Relaxed structures: F-43m InSb(100) on C2/m CuNbO3(110)

2 cells of InSb(100) on 1 of CuNbO3(110), with [001] along [1-10]; the film is strained by +2.7% and −3.2% in the plane and +0.4% along its normal. The learned potential PET-MAD placed the film on the substrate, for up to three pairs of terminations. DFT then relaxed up to 6 Å on each side of the interface, with the rest of the substrate held and the rest of the film rigid, and the same atoms of each slab alone.

The interface (16 Cu, 14 In, 16 Nb, 48 O and 14 Sb atoms), relaxed in r2SCAN+rVV10:
108
Lattice="6.34 0 0 0.1782 6.6822 0 0 0 60.48" pbc="T T F"
O 5.029 2.11 7.218
O 1.868 6.198 8.288
O 4.343 4.659 8.475
O 0.819 3.576 8.587
Nb 5.327 2.837 8.733
Cu 2.504 1.007 8.891
Nb 2.397 4.598 8.933
Cu 5.104 6.234 9.198
O 3.296 2.572 9.445
O 5.754 1.14 9.781
O 2.518 4.735 10.809
O 5.162 3.301 11.053
Cu 3.436 6.253 11.359
O 1.467 2.174 11.492
Nb 3.247 2.834 11.536
Cu 5.875 4.878 11.612
Nb 6.096 1.383 11.77
O 4.009 1.133 11.995
O 0.35 6.369 12.195
O 3.314 3.71 13.168
O 5.967 2.222 13.563
O 2.766 6.279 14.444
O 5.272 4.775 14.837
Nb 3.24 4.61 14.906
Cu 3.376 1.073 15.113
Nb 6.135 3.011 15.242
O 1.5 3.758 15.199
Cu 5.967 6.359 15.53
O 4.085 2.654 15.708
O 0.253 1.257 16.101
O 3.404 4.825 16.928
O 5.912 3.428 17.321
Cu 4.208 6.406 17.499
O 2.157 2.324 17.83
Nb 3.862 3.071 17.787
Cu 0.28 5.009 17.916
Nb 0.417 1.472 18.123
O 4.725 1.307 18.192
O 1.069 6.485 18.586
O 4.03 3.86 19.466
O 0.342 2.372 19.861
O 3.481 6.429 20.741
O 5.987 4.925 21.134
Nb 3.955 4.76 21.204
Cu 4.092 1.224 21.41
Nb 0.51 3.161 21.54
O 2.216 3.908 21.497
Cu 0.342 6.509 21.828
O 4.8 2.804 22.005
O 0.969 1.407 22.398
O 4.119 4.975 23.226
O 0.287 3.578 23.619
Cu 4.924 6.556 23.797
O 2.872 2.474 24.127
Nb 4.577 3.221 24.085
Cu 0.996 5.159 24.214
Nb 1.133 1.622 24.421
O 5.44 1.457 24.49
O 1.784 6.635 24.883
O 4.745 4.01 25.764
O 1.058 2.522 26.158
O 4.178 6.54 27.113
O 0.341 5.062 27.442
Nb 4.619 4.852 27.535
Cu 4.79 1.35 27.703
Nb 1.158 3.312 27.834
O 2.892 4.041 27.841
Cu 1.008 6.643 28.116
O 5.507 2.922 28.266
O 1.672 1.511 28.667
O 4.848 5.089 29.565
O 0.984 3.695 29.951
Cu 5.658 6.636 30.225
O 3.556 2.538 30.385
Nb 5.264 3.338 30.448
Nb 1.85 1.684 30.622
Cu 1.711 5.245 30.598
O 6.221 1.571 30.809
O 2.336 0.053 31.219
O 5.284 3.895 32.134
In 0.422 5.09 33.197
Sb 4.784 0.412 33.495
Sb 2.24 3.05 33.477
In 3.736 5.045 35.098
In 0.358 1.679 35.18
Sb 5.178 3.36 36.843
Sb 2.093 6.644 36.803
In 3.535 1.673 38.424
In 0.455 5.015 38.424
Sb 5.075 0.004 40.09
Sb 1.994 3.345 40.09
In 0.366 1.673 41.701
In 3.625 5.015 41.701
Sb 1.905 0.004 43.366
Sb 5.164 3.345 43.366
In 3.535 1.673 44.977
In 0.455 5.015 44.977
Sb 5.075 0.004 46.643
Sb 1.994 3.345 46.643
In 0.366 1.673 48.253
In 3.625 5.015 48.253
Sb 5.146 3.348 49.901
Sb 2.101 6.678 49.903
In 3.529 1.678 51.548
In 0.45 5.015 51.524
In 3.634 5.02 53.215
Sb 5.348 0.256 53.265
Sb 1.73 3.112 53.271

The strained slab of F-43m InSb(100) alone (14 In and 14 Sb atoms), relaxed in r2SCAN+rVV10:
28
Lattice="6.34 0 0 0.1782 6.6822 0 0 0 33.6" pbc="T T F"
In 0.43 5.056 6.723
Sb 4.754 0.326 6.867
Sb 2.267 3.103 6.865
In 0.341 1.715 8.563
In 3.599 5.055 8.59
Sb 1.87 0.044 10.261
Sb 5.154 3.389 10.261
In 3.511 1.718 11.856
In 0.43 5.059 11.856
Sb 5.051 0.048 13.522
Sb 1.97 3.389 13.522
In 0.341 1.718 15.133
In 3.6 5.059 15.133
Sb 1.881 0.048 16.799
Sb 5.14 3.389 16.799
In 3.511 1.718 18.409
In 0.43 5.059 18.409
Sb 5.051 0.048 20.075
Sb 1.97 3.389 20.075
In 0.341 1.718 21.686
In 3.6 5.059 21.686
Sb 1.898 0.041 23.335
Sb 5.122 3.393 23.334
In 3.505 1.723 24.98
In 0.425 5.06 24.956
In 3.609 5.065 26.647
Sb 5.324 0.3 26.697
Sb 1.706 3.157 26.703

The interface (16 Cu, 14 In, 16 Nb, 48 O and 14 Sb atoms), relaxed in r2SCAN+rVV10:
108
Lattice="6.34 0 0 0.1782 6.6822 0 0 0 60.48" pbc="T T F"
O 2.152 4.808 6.882
O 4.489 3.447 7.317
Cu 2.86 6.419 7.311
Cu 5.193 5.119 7.419
O 0.738 2.466 7.535
O 5.731 0.064 7.665
O 3.358 1.391 7.726
Nb 2.476 3.261 7.773
Nb 5.354 1.785 8.059
O 2.53 3.653 9.573
O 5.346 2.052 9.932
O 1.981 6.176 10.89
O 4.552 4.629 11.232
Nb 2.528 4.519 11.325
Cu 2.633 0.952 11.537
O 0.779 3.616 11.612
Nb 5.434 2.862 11.662
Cu 5.243 6.211 11.939
O 3.383 2.518 12.099
O 5.878 1.107 12.506
O 2.688 4.675 13.334
O 5.197 3.278 13.727
Cu 3.493 6.256 13.905
O 1.441 2.174 14.235
Nb 3.146 2.921 14.193
Cu 5.905 4.859 14.322
Nb 6.042 1.322 14.529
O 4.01 1.157 14.598
O 0.354 6.335 14.991
O 3.314 3.71 15.872
O 5.967 2.222 16.266
O 2.766 6.279 17.147
O 5.272 4.775 17.54
Nb 3.24 4.61 17.61
Cu 3.376 1.073 17.816
Nb 6.135 3.011 17.945
O 1.5 3.758 17.903
Cu 5.967 6.359 18.234
O 4.085 2.654 18.411
O 0.253 1.257 18.804
O 3.404 4.825 19.632
O 5.912 3.428 20.025
Cu 4.208 6.406 20.202
O 2.157 2.324 20.533
Nb 3.862 3.071 20.491
Cu 0.28 5.009 20.62
Nb 0.417 1.472 20.826
O 4.725 1.307 20.896
O 1.069 6.485 21.289
O 4.03 3.86 22.169
O 0.342 2.372 22.564
O 3.481 6.429 23.445
O 5.987 4.925 23.838
Nb 3.955 4.76 23.907
Cu 4.092 1.224 24.114
Nb 0.51 3.161 24.243
O 2.216 3.908 24.201
Cu 0.342 6.509 24.531
O 4.8 2.804 24.709
O 0.969 1.407 25.102
O 4.119 4.975 25.93
O 0.282 3.566 26.339
Cu 4.933 6.55 26.482
O 2.855 2.489 26.833
Nb 4.561 3.205 26.759
Cu 1.026 5.142 26.868
Nb 1.123 1.599 27.143
O 5.431 1.448 27.187
O 1.842 6.61 27.489
O 4.693 4.045 28.452
O 1.093 2.394 28.925
Nb 4.65 4.404 30.31
O 4.217 6.126 30.516
Nb 1.079 2.936 30.703
O 0.263 4.793 30.692
O 2.956 3.602 30.888
O 5.493 2.662 31.069
Cu 4.767 0.929 31.362
O 1.466 1.434 31.779
Cu 0.677 6.23 32.183
In 3.038 2.249 33.101
Sb 5.13 0.534 33.925
Sb 1.546 4.458 33.941
In 0.105 2.55 35.522
In 3.406 5.811 35.587
Sb 1.672 0.861 37.197
Sb 4.92 4.149 37.256
In 3.297 2.5 38.83
In 0.217 5.841 38.83
Sb 4.837 0.83 40.495
Sb 1.756 4.171 40.495
In 0.128 2.5 42.106
In 3.387 5.841 42.106
Sb 1.667 0.83 43.772
Sb 4.926 4.171 43.772
In 3.297 2.5 45.382
In 0.217 5.841 45.382
Sb 4.837 0.83 47.048
Sb 1.756 4.171 47.048
In 0.128 2.5 48.659
In 3.387 5.841 48.659
Sb 1.649 0.833 50.307
Sb 4.943 4.164 50.308
In 3.292 2.501 51.929
In 0.21 5.846 51.953
In 0.137 2.505 53.62
Sb 4.573 0.597 53.676
Sb 2.029 4.423 53.67

The interface (16 Cu, 14 In, 16 Nb, 48 O and 14 Sb atoms), relaxed in r2SCAN+rVV10:
108
Lattice="6.34 0 0 0.1782 6.6822 0 0 0 61.44" pbc="T T F"
O 5.029 2.11 6.657
O 1.868 6.198 7.728
O 4.343 4.659 7.914
O 0.819 3.576 8.026
Nb 5.327 2.837 8.172
Cu 2.504 1.007 8.331
Nb 2.397 4.598 8.373
Cu 5.104 6.234 8.637
O 3.296 2.572 8.885
O 5.754 1.14 9.221
O 2.518 4.735 10.248
O 5.162 3.301 10.492
Cu 3.436 6.253 10.799
O 1.467 2.174 10.932
Nb 3.247 2.834 10.976
Cu 5.875 4.878 11.051
Nb 6.096 1.383 11.21
O 4.009 1.133 11.435
O 0.35 6.369 11.634
O 3.314 3.71 12.608
O 5.967 2.222 13.002
O 2.766 6.279 13.883
Nb 3.24 4.61 14.346
O 5.272 4.775 14.276
Cu 3.376 1.073 14.552
O 1.5 3.758 14.639
Nb 6.135 3.011 14.681
Cu 5.967 6.359 14.97
O 4.085 2.654 15.147
O 0.253 1.257 15.54
O 3.404 4.825 16.368
O 5.912 3.428 16.761
Cu 4.208 6.406 16.938
Nb 3.862 3.071 17.227
O 2.157 2.324 17.269
Cu 0.28 5.009 17.356
O 4.725 1.307 17.632
Nb 0.417 1.472 17.562
O 1.069 6.485 18.025
O 4.03 3.86 18.905
O 0.342 2.372 19.3
O 3.481 6.429 20.181
Nb 3.955 4.76 20.643
O 5.987 4.925 20.574
Cu 4.092 1.224 20.85
O 2.216 3.908 20.936
Nb 0.51 3.161 20.979
Cu 0.342 6.509 21.267
O 4.8 2.804 21.445
O 0.969 1.407 21.838
O 4.119 4.975 22.666
O 0.287 3.578 23.058
Cu 4.924 6.556 23.236
Nb 4.577 3.221 23.524
O 2.872 2.474 23.567
Cu 0.996 5.159 23.653
O 5.44 1.457 23.93
Nb 1.133 1.622 23.86
O 1.784 6.635 24.323
O 4.745 4.01 25.203
O 1.058 2.522 25.598
O 4.186 6.525 26.603
O 0.364 5.065 26.868
Nb 4.625 4.821 26.965
Cu 4.81 1.335 27.179
Nb 1.158 3.34 27.245
O 2.915 4.001 27.281
Cu 1.073 6.631 27.511
O 5.529 2.907 27.741
O 1.773 1.478 28.058
O 4.881 5.066 29.039
O 1.052 3.654 29.411
Cu 5.714 6.635 29.589
Nb 1.9 1.663 29.947
Nb 5.332 3.362 29.938
O 3.575 2.568 30.033
Cu 1.721 5.261 30.007
O 6.253 1.549 30.246
O 2.347 0.056 30.687
O 5.46 3.94 31.61
In 4.007 5.348 32.682
In 5.93 0.747 32.888
Sb 1.882 3.069 33.138
Sb 0.339 4.902 34.748
Sb 3.606 1.506 34.799
In 2.07 6.506 36.402
In 5.155 3.205 36.456
Sb 0.371 1.532 38.093
Sb 3.63 4.873 38.093
In 2.001 3.202 39.704
In 5.26 6.543 39.704
Sb 3.54 1.532 41.37
Sb 0.46 4.873 41.37
In 5.171 3.202 42.98
In 2.09 6.543 42.98
Sb 0.371 1.532 44.646
Sb 3.63 4.873 44.646
In 2.001 3.202 46.257
In 5.26 6.543 46.257
Sb 3.54 1.532 47.923
Sb 0.46 4.873 47.923
In 5.172 3.231 49.52
In 2.079 6.523 49.522
Sb 0.373 1.541 51.186
Sb 3.631 4.878 51.241
In 4.708 0.268 52.722
In 2.381 2.811 52.727
Sb 3.51 1.506 54.854

The strained slab of F-43m InSb(100) alone (14 In and 14 Sb atoms), relaxed in r2SCAN+rVV10:
28
Lattice="6.34 0 0 0.1782 6.6822 0 0 0 35.84" pbc="T T F"
In 6.221 0.82 6.893
In 4.171 5.517 6.885
Sb 2.037 3.187 7.215
Sb 3.655 1.443 8.816
Sb 0.392 4.902 8.821
In 5.189 3.173 10.492
In 2.11 6.517 10.467
Sb 0.393 1.506 12.141
Sb 3.652 4.847 12.141
In 2.023 3.176 13.752
In 5.282 6.517 13.752
Sb 3.563 1.506 15.418
Sb 0.482 4.847 15.418
In 5.193 3.176 17.028
In 2.112 6.517 17.028
Sb 0.393 1.506 18.694
Sb 3.652 4.847 18.694
In 2.023 3.176 20.305
In 5.282 6.517 20.305
Sb 3.563 1.506 21.97
Sb 0.482 4.847 21.97
In 5.194 3.205 23.568
In 2.101 6.498 23.57
Sb 0.395 1.516 25.234
Sb 3.653 4.853 25.289
In 4.73 0.242 26.77
In 2.403 2.785 26.775
Sb 3.532 1.48 28.902
